Crystal record: Fr3IrF6 (Fm-3m)

The starting structure is a guess, made by putting other elements into another crystal's structure, with its cell estimated from like compounds, by learned potentials and a fit to DFT's volumes.

Our DFT code relaxed the cell in HSE06, with our DFT code's soft PAW datasets, plane waves to 480 eV, Gaussian smearing of 0.02 eV. A copy was also relaxed with r2SCAN (our DFT code) and the machine-learned potential PET-MAD-S 1.6.

Computing times, on virtual CPUs of a shared AMD EPYC server
Method | k-points | One run
HSE06 (our DFT code) | 5×5×5 | 34 s on 6 CPUs
HSE06 (VASP) | 5×5×5 | not given
r2SCAN (our DFT code) | 5×5×5 | 25 s on 1 CPU
r2SCAN+D3(BJ) (our DFT code) | 5×5×5 | 16 s on 1 CPU
HSE12s (our DFT code) | 3×3×3 | 38 s on 2 CPUs
PET-MAD-S 1.6 | n/a | under 1 s on 1 CPU
One run is the wall time to compute the 10-atom cell from scratch, at fixed geometry with those k-points, plus any analysis of its bands, orbitals and charges, which differs between methods.

Spin-orbit coupling is left out of the properties listed below, though the crystal holds Ir.

The crystal is cubic (Fm-3m). Its primitive cell in POSCAR format:
Fr3IrF6
1.0
0 4.8828 4.8828
4.8828 0 4.8828
4.8828 4.8828 0
F Ir Fr
6 1 3
Direct
0.7059 0.2941 0.2941
0.2941 0.7059 0.7059
0.2941 0.7059 0.2941
0.7059 0.2941 0.7059
0.2941 0.2941 0.7059
0.7059 0.7059 0.2941
0.5 0.5 0.5
0 0 0
0.25 0.25 0.25
0.75 0.75 0.75

Ir has 6 F at 2.01 Å.

At 0 K, PBEsol in our DFT code finds it unstable, with imaginary vibration at the zone centre (down to 53i cm⁻¹).

Property | Method and value
Band gap (eV) | HSE06 gives 3.76, r2SCAN gives 2.75
Formation energy (eV/atom) | HSE06 gives −2.337, r2SCAN gives −2.444, PET-MAD-S 1.6 gives −2.484
Volume per atom (Å³) | HSE06 gives 23.28, r2SCAN gives 22.86, PET-MAD-S 1.6 gives 22.74
Harmonic-mean electron mass (m_e) | r2SCAN gives 0.377
Highest TO phonon at Γ (cm⁻¹) | PET-MAD-S 1.6 gives 517

In HSE06 the gap is nearly direct; the conduction edge is mainly Fr s and F s.